Relaxed structures from a DFT study of randomly placed interstitial N atoms in Ti (P63/mmc); 6.2 per 100 lattice sites

They can include metastable forms, forms that only their symmetry keeps from distorting, and reference structures, such as a clean host or a free molecule. Many lattices were held, and may come from another functional. Learned potentials proposed many of the starting structures, and made any amorphous part.

A periodic cell (12 N and 192 Ti atoms), relaxed in PBEsol with the lattice free:
204
Lattice="11.6472 0.0046 9.2791 -5.821 -10.0752 9.2708 5.8185 -10.0801 -9.2775" pbc="T T T"
Ti 5.791 -11.744 -5.804
Ti 4.345 -9.227 -5.791
Ti 7.248 -9.227 -5.811
Ti 2.907 -13.44 -3.476
Ti 5.803 -13.434 -3.483
Ti 4.35 -10.916 -3.483
Ti 7.267 -10.905 -3.487
Ti 10.189 -10.919 -3.475
Ti 2.896 -8.408 -3.483
Ti 5.813 -8.418 -3.492
Ti 8.717 -8.424 -3.487
Ti 4.33 -5.905 -3.497
Ti 2.918 -16.764 -1.202
Ti 1.463 -14.263 -1.169
Ti 4.35 -14.28 -1.193
Ti 7.269 -14.259 -1.209
Ti 2.906 -11.749 -1.177
Ti 5.832 -11.749 -1.197
Ti 8.707 -11.745 -1.204
Ti 11.627 -11.734 -1.177
Ti 1.455 -9.239 -1.169
Ti 4.354 -9.232 -1.179
Ti 7.263 -9.218 -1.194
Ti 10.163 -9.245 -1.157
Ti 2.877 -6.74 -1.189
Ti 5.791 -6.716 -1.228
Ti 8.742 -6.726 -1.215
Ti 1.453 -4.204 -1.207
Ti 4.374 -4.221 -1.245
Ti 13.095 -9.253 -1.145
N 7.278 -12.597 -0.014
N 5.782 -5.065 -0.001
N 8.766 -5.072 0.009
N 1.442 -2.551 -0.001
Ti 1.451 -10.915 1.148
Ti -0.035 -18.457 1.199
Ti 2.884 -18.474 1.174
Ti 4.342 -15.956 1.164
Ti 7.27 -15.968 1.175
Ti 1.449 -15.938 1.161
Ti 0.011 -13.44 1.168
Ti 2.892 -13.429 1.156
Ti 5.822 -13.413 1.173
Ti 8.718 -13.412 1.195
Ti 11.664 -13.442 1.208
Ti 4.335 -10.904 1.166
Ti 7.28 -10.93 1.181
Ti 10.209 -10.91 1.19
Ti 13.095 -10.918 1.185
Ti 15.984 -10.895 1.203
Ti 0.003 -8.399 1.152
Ti 2.903 -8.4 1.158
Ti 5.813 -8.43 1.194
Ti 8.733 -8.429 1.204
Ti 11.636 -8.412 1.184
Ti 14.541 -8.396 1.165
Ti 1.439 -5.908 1.184
Ti 4.359 -5.893 1.207
Ti 7.269 -5.874 1.188
Ti 10.183 -5.9 1.221
Ti -0.005 -3.358 1.202
Ti 2.873 -3.367 1.223
Ti 5.828 -3.373 1.177
Ti 1.469 -0.853 1.153
Ti 4.338 -19.31 3.433
Ti 2.881 -16.796 3.439
Ti 8.731 -16.801 3.427
Ti 4.364 -14.263 3.436
Ti 7.26 -14.252 3.432
Ti 5.807 -11.713 3.429
Ti 1.442 -9.234 3.443
Ti 0.007 -16.783 3.467
Ti 5.845 -16.767 3.471
Ti -1.438 -14.281 3.464
Ti 1.463 -14.279 3.472
Ti 10.194 -14.263 3.482
Ti 13.112 -14.273 3.478
Ti 0.008 -11.759 3.46
Ti 2.898 -11.75 3.452
Ti 14.545 -11.755 3.491
Ti 8.759 -11.732 3.47
Ti 11.645 -11.741 3.492
Ti -1.45 -9.236 3.469
Ti 4.352 -9.236 3.477
Ti 7.285 -9.231 3.481
Ti 10.2 -9.236 3.491
Ti 13.1 -9.233 3.473
Ti -0.018 -6.727 3.474
Ti 2.872 -6.712 3.478
Ti 5.825 -6.729 3.485
Ti 8.748 -6.734 3.483
Ti 11.662 -6.732 3.489
Ti 14.564 -6.726 3.469
Ti -1.468 -4.207 3.49
Ti 1.433 -4.211 3.478
Ti 4.356 -4.189 3.483
Ti 7.273 -4.195 3.488
Ti 10.202 -4.214 3.488
Ti 2.897 -1.665 3.484
Ti 5.792 -1.674 3.466
N 7.271 -17.634 4.644
N 5.812 -15.084 4.631
Ti 8.701 -18.495 5.817
Ti 1.446 -15.972 5.793
Ti 7.25 -15.962 5.803
Ti 4.372 -15.941 5.825
Ti 10.223 -15.936 5.839
Ti 13.101 -15.941 5.81
Ti -2.92 -13.433 5.769
Ti 0.002 -13.449 5.766
Ti 2.877 -13.411 5.811
Ti 5.828 -13.427 5.826
Ti 8.788 -13.428 5.833
Ti 11.663 -13.429 5.802
Ti -1.462 -10.911 5.771
Ti 1.455 -10.877 5.768
Ti 4.378 -10.928 5.762
Ti 7.29 -10.914 5.797
Ti 10.204 -10.912 5.803
Ti 13.1 -10.91 5.798
Ti -2.908 -8.368 5.786
Ti 0.006 -8.385 5.777
Ti 2.922 -8.395 5.759
Ti 5.818 -8.406 5.773
Ti 8.744 -8.41 5.799
Ti 11.649 -8.403 5.805
Ti -1.453 -5.875 5.791
Ti 1.432 -5.879 5.772
Ti 4.363 -5.892 5.764
Ti 7.316 -5.889 5.788
Ti 10.2 -5.893 5.799
Ti 13.095 -5.897 5.794
Ti 2.914 -3.355 5.793
Ti 8.761 -3.381 5.825
Ti 11.635 -3.379 5.808
Ti 5.822 -3.349 5.805
Ti 7.303 -0.865 5.849
Ti 5.822 -18.482 5.863
N 4.368 -7.568 6.939
Ti 4.355 -14.291 8.046
Ti 0.029 -11.758 8.019
Ti 10.205 -19.299 8.119
Ti 5.851 -16.813 8.101
Ti 8.768 -16.779 8.122
Ti 11.662 -16.785 8.129
Ti 7.306 -14.251 8.09
Ti 10.234 -14.272 8.108
Ti 8.729 -11.752 8.094
Ti -2.942 -11.743 8.106
Ti 2.903 -11.738 8.051
Ti 5.841 -11.741 8.095
Ti 11.654 -11.748 8.107
Ti -4.351 -9.229 8.059
Ti -1.462 -9.231 8.052
Ti 1.433 -9.205 8.106
Ti 4.361 -9.229 8.132
Ti 7.312 -9.225 8.112
Ti 10.204 -9.233 8.112
Ti -0.008 -6.709 8.102
Ti 2.909 -6.734 8.112
Ti 5.796 -6.692 8.108
Ti 8.762 -6.729 8.09
Ti 11.643 -6.72 8.111
Ti 4.399 -4.182 8.086
Ti 7.271 -4.19 8.083
Ti 10.176 -4.224 8.096
Ti 8.738 -1.69 8.123
Ti 11.649 -1.711 8.077
Ti 1.46 -14.287 8.168
N 1.456 -12.563 9.267
N 7.285 -12.593 9.281
N -2.902 -10.052 9.259
N 5.842 -5.016 9.285
Ti 2.918 -8.402 10.433
Ti 7.284 -15.983 10.463
Ti 10.188 -15.952 10.456
Ti 2.889 -13.456 10.458
Ti 5.856 -13.429 10.483
Ti 8.734 -13.427 10.471
Ti -1.478 -10.892 10.472
Ti 1.445 -10.922 10.476
Ti 4.388 -10.919 10.486
Ti 7.299 -10.926 10.47
Ti 10.216 -10.904 10.457
Ti 0.002 -8.377 10.453
Ti 5.857 -8.408 10.457
Ti 8.754 -8.387 10.453
Ti 4.402 -5.862 10.463
Ti 7.289 -5.862 10.462
Ti 10.194 -5.881 10.456
Ti 8.753 -3.349 10.481
Ti 7.296 -14.301 12.75
Ti 5.858 -11.768 12.739
Ti 2.927 -11.746 12.73
Ti 4.383 -9.252 12.728
Ti 8.764 -11.744 12.75
Ti 1.493 -9.219 12.753
Ti 7.295 -9.222 12.758
Ti 5.845 -6.718 12.752
Ti 8.736 -6.711 12.757
N 2.925 -10.088 13.923
Ti 4.366 -10.902 15.118
Ti 7.278 -10.908 15.071
Ti 5.831 -8.359 15.1

A periodic cell (12 N and 192 Ti atoms), relaxed in PBEsol with the lattice free:
204
Lattice="-8.7356 10.0793 -4.6332 -2.9156 5.0378 13.9027 11.6516 10.0808 -0.0042" pbc="T T T"
Ti -7.285 9.237 -3.482
Ti -5.848 11.744 -3.479
Ti -2.94 11.782 -3.483
Ti -4.36 14.302 -3.47
Ti 2.932 16.81 -3.459
Ti 1.464 19.309 -3.477
Ti -1.436 14.296 -3.446
Ti 0.004 16.796 -3.442
N 0.011 10.089 -2.315
Ti -4.395 5.882 -1.158
Ti 1.47 5.87 -1.151
Ti -5.834 8.415 -1.166
Ti -7.266 10.906 -1.167
Ti -4.365 10.933 -1.158
Ti 7.26 10.907 -1.151
Ti -5.792 13.426 -1.192
Ti 5.781 13.43 -1.159
Ti 8.757 13.408 -1.157
Ti -1.473 15.976 -1.165
Ti 1.472 15.985 -1.161
Ti -0.009 18.503 -1.161
Ti 2.916 18.479 -1.167
Ti -1.419 5.893 -1.148
Ti -2.922 8.419 -1.128
Ti 0.023 8.427 -1.135
Ti 2.929 8.389 -1.134
Ti -1.436 10.936 -1.135
Ti 1.451 10.93 -1.124
Ti 4.348 10.913 -1.143
Ti -2.913 13.449 -1.145
Ti 2.917 13.44 -1.147
Ti 0.007 13.472 -1.135
Ti 4.346 15.954 -1.149
Ti -0.003 1.655 1.145
Ti -1.467 4.179 1.117
Ti -2.953 6.695 1.147
Ti 0.027 6.737 1.136
Ti -7.301 9.238 1.126
Ti -4.385 9.235 1.114
Ti -1.441 9.25 1.117
Ti -8.754 11.725 1.15
Ti 8.743 11.709 1.132
Ti -5.83 11.757 1.136
Ti -2.927 11.752 1.145
Ti 7.291 14.246 1.089
Ti 0.011 16.797 1.142
Ti 5.814 16.818 1.106
Ti 1.459 19.281 1.128
Ti 1.46 4.202 1.159
Ti 2.918 6.721 1.153
Ti 5.799 6.738 1.185
Ti 1.489 9.247 1.153
Ti 4.376 9.248 1.158
Ti 7.276 9.23 1.163
Ti 0.003 11.771 1.157
Ti 2.924 11.777 1.172
Ti 5.816 11.753 1.164
Ti -7.263 14.289 1.165
Ti -4.38 14.263 1.158
Ti -1.445 14.273 1.158
Ti 1.473 14.289 1.154
Ti 4.371 14.279 1.162
Ti -2.914 16.812 1.153
Ti 2.915 16.791 1.165
Ti -1.455 19.308 1.153
N -2.926 5.003 2.294
N -4.388 7.576 2.308
N 1.441 22.653 2.326
Ti 0.047 3.35 3.45
Ti 1.472 5.872 3.438
Ti 0.027 13.437 3.446
Ti -2.885 13.457 3.443
Ti -4.343 15.957 3.438
Ti -1.457 15.969 3.429
Ti -2.914 18.503 3.435
Ti -1.451 5.823 3.469
Ti -4.36 5.889 3.46
Ti 4.364 5.88 3.482
Ti -5.837 8.383 3.508
Ti -2.937 8.422 3.499
Ti 0.017 8.432 3.452
Ti 2.924 8.397 3.463
Ti 5.82 8.413 3.472
Ti -7.273 10.9 3.505
Ti -4.376 10.943 3.491
Ti -1.442 10.931 3.46
Ti 1.46 10.93 3.471
Ti 4.355 10.921 3.48
Ti 7.261 10.906 3.472
Ti 10.194 10.907 3.482
Ti -8.754 13.417 3.499
Ti -5.838 13.422 3.463
Ti 5.786 13.424 3.502
Ti 8.693 13.433 3.499
Ti 2.909 13.45 3.474
Ti 4.342 15.942 3.512
Ti 1.451 15.965 3.466
Ti 0.009 18.479 3.463
Ti 2.902 18.477 3.474
Ti 1.457 20.995 3.509
N 0.035 5.035 4.616
N -2.89 15.134 4.615
Ti -4.389 9.237 5.744
Ti -1.412 4.145 5.771
Ti -2.908 6.738 5.762
Ti -0.02 6.704 5.79
Ti 2.929 6.743 5.805
Ti -1.443 9.236 5.755
Ti 4.366 9.247 5.78
Ti 1.487 9.257 5.752
Ti -2.921 11.741 5.771
Ti 5.83 11.743 5.791
Ti 8.747 11.721 5.77
Ti -8.747 11.759 5.788
Ti -5.824 11.765 5.78
Ti 0.003 11.765 5.778
Ti 2.91 11.763 5.779
Ti 4.361 14.245 5.802
Ti -10.203 14.278 5.8
Ti -7.302 14.272 5.759
Ti -4.331 14.259 5.767
Ti -1.435 14.308 5.8
Ti 1.465 14.268 5.788
Ti 7.24 14.266 5.761
Ti -5.837 16.804 5.794
Ti -2.905 16.788 5.81
Ti 0.02 16.813 5.806
Ti 2.894 16.783 5.797
Ti 5.81 16.769 5.787
Ti -4.352 19.339 5.762
Ti -1.437 19.311 5.79
Ti 1.451 19.317 5.793
Ti 4.335 19.31 5.795
Ti -0.006 21.838 5.783
N -1.455 7.568 6.951
N -4.364 12.603 6.95
Ti 1.487 5.878 8.124
Ti -5.866 8.407 8.119
Ti -2.897 8.406 8.113
Ti -0.012 8.41 8.131
Ti 2.924 8.416 8.105
Ti -7.292 10.912 8.096
Ti -4.397 10.941 8.13
Ti 1.464 10.932 8.095
Ti 4.36 10.94 8.096
Ti 7.255 10.908 8.137
Ti -8.74 13.437 8.123
Ti -2.909 13.434 8.13
Ti 0.023 13.428 8.111
Ti 2.906 13.433 8.109
Ti 5.821 13.436 8.115
Ti 8.735 13.419 8.139
Ti -5.814 13.454 8.13
Ti 1.44 15.931 8.083
Ti 7.281 15.932 8.104
Ti -7.286 15.973 8.143
Ti -1.427 15.988 8.107
Ti 4.361 15.951 8.077
Ti 2.901 18.445 8.075
Ti -5.836 18.486 8.113
Ti -2.907 18.526 8.074
Ti 0.014 18.487 8.087
Ti -1.468 21.016 8.085
Ti 1.453 21.008 8.099
Ti 0.012 23.516 8.108
Ti -1.467 5.905 8.153
Ti -1.423 10.931 8.154
Ti -4.361 15.982 8.152
N -5.83 10.081 9.292
N 4.352 17.603 9.275
N -2.915 20.177 9.269
Ti -2.939 6.712 10.426
Ti 0.013 6.726 10.412
Ti -1.473 9.243 10.405
Ti 1.452 9.234 10.398
Ti -2.879 11.754 10.426
Ti 0.014 11.767 10.423
Ti 2.896 11.758 10.415
Ti 5.817 11.773 10.431
Ti 4.352 14.245 10.447
Ti -7.298 14.278 10.438
Ti -4.355 14.298 10.405
Ti -1.451 14.3 10.403
Ti 1.448 14.277 10.434
Ti 7.282 14.271 10.431
Ti -2.897 16.8 10.428
Ti 0.027 16.82 10.416
Ti -1.462 19.345 10.45
Ti 4.389 19.284 10.436
Ti -4.375 9.251 10.484
Ti -8.77 11.768 10.46
Ti -5.846 11.752 10.476
Ti 2.909 16.788 10.471
Ti 5.797 16.758 10.474
Ti 1.443 19.341 10.461
N 1.449 7.565 11.589
Ti 4.381 10.942 12.719
Ti 2.899 13.441 12.741
Ti 5.828 13.475 12.725
Ti -1.475 5.866 12.766
Ti -2.882 8.383 12.753
Ti 0.017 8.4 12.782
Ti 1.458 10.946 12.765
Ti 7.302 15.945 12.754

A periodic cell (12 N and 192 Ti atoms), relaxed in PBEsol with the lattice free:
204
Lattice="1.4512 -2.5153 13.9061 -13.1081 -7.5608 0.0023 7.2783 -12.5928 -4.6405" pbc="T T T"
N 2.902 -15.113 -4.632
Ti -5.825 -18.463 -3.506
Ti -2.91 -18.476 -3.489
Ti -1.458 -15.961 -3.478
Ti -4.342 -15.941 -3.511
Ti 1.454 -15.948 -3.456
Ti 5.843 -13.452 -3.469
Ti -0.031 -13.432 -3.457
Ti 4.381 -10.908 -3.509
Ti 2.899 -13.45 -3.445
N -7.272 -17.632 -2.328
Ti -2.92 -16.791 -1.159
Ti -0.015 -16.804 -1.152
Ti -4.382 -14.269 -1.17
Ti -1.47 -14.301 -1.16
Ti 1.429 -14.277 -1.169
Ti 4.378 -14.278 -1.153
Ti -8.741 -11.76 -1.155
Ti -5.848 -11.768 -1.16
Ti -2.922 -11.766 -1.168
Ti -0.01 -11.745 -1.164
Ti -7.312 -9.256 -1.157
Ti -4.405 -9.274 -1.179
Ti -1.473 -9.238 -1.192
Ti 1.491 -9.22 -1.201
Ti 4.399 -9.219 -1.159
Ti 0.004 -6.756 -1.159
Ti -2.906 -6.712 -1.187
Ti 2.917 -6.712 -1.177
Ti 1.46 -4.163 -1.187
Ti -4.322 -19.315 -1.144
Ti -5.831 -16.776 -1.148
Ti -7.28 -14.249 -1.14
Ti 2.878 -11.758 -1.137
Ti 5.836 -11.727 -1.134
N -1.47 -7.557 0
N 1.482 -7.551 0.008
Ti -5.789 -18.482 1.106
Ti -2.881 -18.466 1.139
Ti -1.455 -15.98 1.134
Ti -2.91 -13.445 1.127
Ti -0.023 -13.433 1.124
Ti 2.909 -13.445 1.121
Ti -4.397 -10.939 1.12
Ti 1.429 -10.926 1.14
Ti 4.335 -10.925 1.111
Ti -11.649 -8.4 1.145
Ti -5.833 -8.402 1.14
Ti -7.311 -5.874 1.142
Ti 1.442 -15.955 1.152
Ti -7.275 -15.944 1.153
Ti -4.36 -15.946 1.151
Ti -8.713 -13.427 1.191
Ti -5.82 -13.445 1.156
Ti 5.823 -13.405 1.159
Ti -10.193 -10.908 1.167
Ti -7.292 -10.923 1.155
Ti -1.478 -10.94 1.164
Ti -8.742 -8.399 1.164
Ti -2.923 -8.367 1.173
Ti 0.003 -8.359 1.169
Ti 2.912 -8.386 1.206
Ti -4.408 -5.894 1.17
Ti -1.459 -5.875 1.2
Ti 1.481 -5.881 1.218
Ti -2.93 -3.36 1.188
Ti 0.005 -3.349 1.165
N -5.799 -20.151 2.312
N -1.471 -12.614 2.321
N 4.34 -12.596 2.316
N -4.395 -7.569 2.337
Ti -4.369 -19.314 3.511
Ti -1.448 -19.304 3.487
Ti -5.823 -16.763 3.505
Ti -2.913 -16.797 3.488
Ti -0.008 -16.799 3.482
Ti 2.897 -16.797 3.47
Ti -7.28 -14.266 3.476
Ti -4.398 -14.286 3.505
Ti -1.476 -14.278 3.5
Ti 1.436 -14.302 3.506
Ti 4.346 -14.276 3.507
Ti 7.304 -14.265 3.514
Ti -8.745 -11.752 3.472
Ti -5.844 -11.759 3.477
Ti -2.919 -11.772 3.504
Ti -0.024 -11.778 3.504
Ti 2.91 -11.756 3.509
Ti 5.83 -11.784 3.469
Ti -7.305 -9.253 3.498
Ti -10.182 -9.233 3.459
Ti -4.381 -9.234 3.514
Ti -1.445 -9.239 3.525
Ti 1.467 -9.241 3.479
Ti 4.388 -9.201 3.5
Ti -8.73 -6.71 3.485
Ti -5.829 -6.726 3.516
Ti -2.941 -6.71 3.505
Ti 0.003 -6.703 3.483
Ti 2.929 -6.708 3.488
Ti -4.376 -4.179 3.499
Ti -1.439 -4.182 3.475
Ti 1.462 -4.167 3.468
Ti 0.013 -1.683 3.477
Ti -4.355 -20.993 5.789
Ti -5.81 -18.451 5.77
Ti -2.9 -18.469 5.793
Ti -0.005 -18.468 5.794
Ti -4.362 -15.962 5.799
Ti -1.46 -15.973 5.791
Ti 1.439 -15.962 5.789
Ti 4.355 -15.982 5.769
Ti -7.268 -15.944 5.779
Ti -2.932 -13.464 5.789
Ti -0.012 -13.457 5.787
Ti -8.717 -13.441 5.791
Ti -5.827 -13.434 5.789
Ti 2.901 -13.434 5.777
Ti 5.801 -13.442 5.771
Ti -10.187 -10.899 5.782
Ti -7.281 -10.911 5.786
Ti -4.403 -10.935 5.803
Ti -1.467 -10.926 5.806
Ti 1.425 -10.907 5.777
Ti 4.359 -10.919 5.766
Ti -11.657 -8.406 5.753
Ti -8.739 -8.387 5.783
Ti -5.856 -8.401 5.788
Ti -2.911 -8.381 5.805
Ti 0.007 -8.399 5.789
Ti 2.918 -8.4 5.793
Ti -7.286 -5.876 5.807
Ti -4.382 -5.865 5.802
Ti -1.461 -5.866 5.795
Ti 1.455 -5.855 5.783
Ti -2.912 -3.392 5.77
Ti -0.019 -3.375 5.757
N 4.359 -12.589 6.944
Ti -0.003 -6.735 8.049
Ti -4.352 -19.293 8.112
Ti -1.454 -19.305 8.112
Ti -5.824 -16.778 8.112
Ti -2.918 -16.782 8.107
Ti -0.015 -16.79 8.111
Ti 2.91 -16.792 8.089
Ti -7.262 -14.281 8.077
Ti -4.384 -14.274 8.108
Ti -1.473 -14.277 8.102
Ti 1.417 -14.284 8.136
Ti 4.35 -14.255 8.119
Ti 7.307 -14.275 8.143
Ti -8.748 -11.751 8.063
Ti -5.855 -11.762 8.088
Ti -2.932 -11.752 8.084
Ti 0.004 -11.772 8.081
Ti 2.915 -11.755 8.129
Ti 5.805 -11.744 8.12
Ti -1.482 -9.257 8.069
Ti -10.155 -9.21 8.108
Ti -7.284 -9.229 8.1
Ti -4.367 -9.242 8.078
Ti 1.46 -9.235 8.071
Ti 4.398 -9.207 8.097
Ti -5.83 -6.718 8.111
Ti -2.917 -6.687 8.09
Ti 2.878 -6.692 8.095
Ti -1.452 -4.2 8.104
Ti 1.471 -4.176 8.057
N -10.181 -12.568 9.26
N -2.924 -10.08 9.265
N 1.442 -7.571 9.259
Ti -5.82 -18.477 10.393
Ti -4.375 -15.952 10.418
Ti -1.463 -15.958 10.414
Ti -7.266 -15.939 10.428
Ti -2.93 -13.471 10.442
Ti 2.883 -13.451 10.41
Ti -5.831 -13.436 10.441
Ti -0.022 -13.447 10.42
Ti 4.361 -10.888 10.397
Ti -8.738 -8.388 10.442
Ti -5.853 -8.387 10.445
Ti -2.941 -8.412 10.447
Ti -4.391 -5.888 10.436
Ti 1.487 -5.879 10.411
Ti -8.732 -13.406 10.463
Ti 1.428 -10.951 10.453
Ti -10.2 -10.915 10.467
Ti -7.279 -10.898 10.455
Ti -4.376 -10.912 10.45
Ti -1.497 -10.925 10.461
Ti 0.007 -8.365 10.473
Ti 2.897 -8.384 10.475
Ti -1.48 -5.864 10.459
Ti -0.025 -3.362 10.456
Ti -8.737 -11.74 12.743
Ti -7.294 -9.239 12.749
Ti -4.408 -9.231 12.737
Ti -5.848 -6.72 12.729
Ti -2.924 -6.691 12.722
Ti 0.006 -6.676 12.701
Ti -1.483 -4.187 12.741
Ti 1.445 -4.174 12.742
Ti -10.184 -9.218 12.756
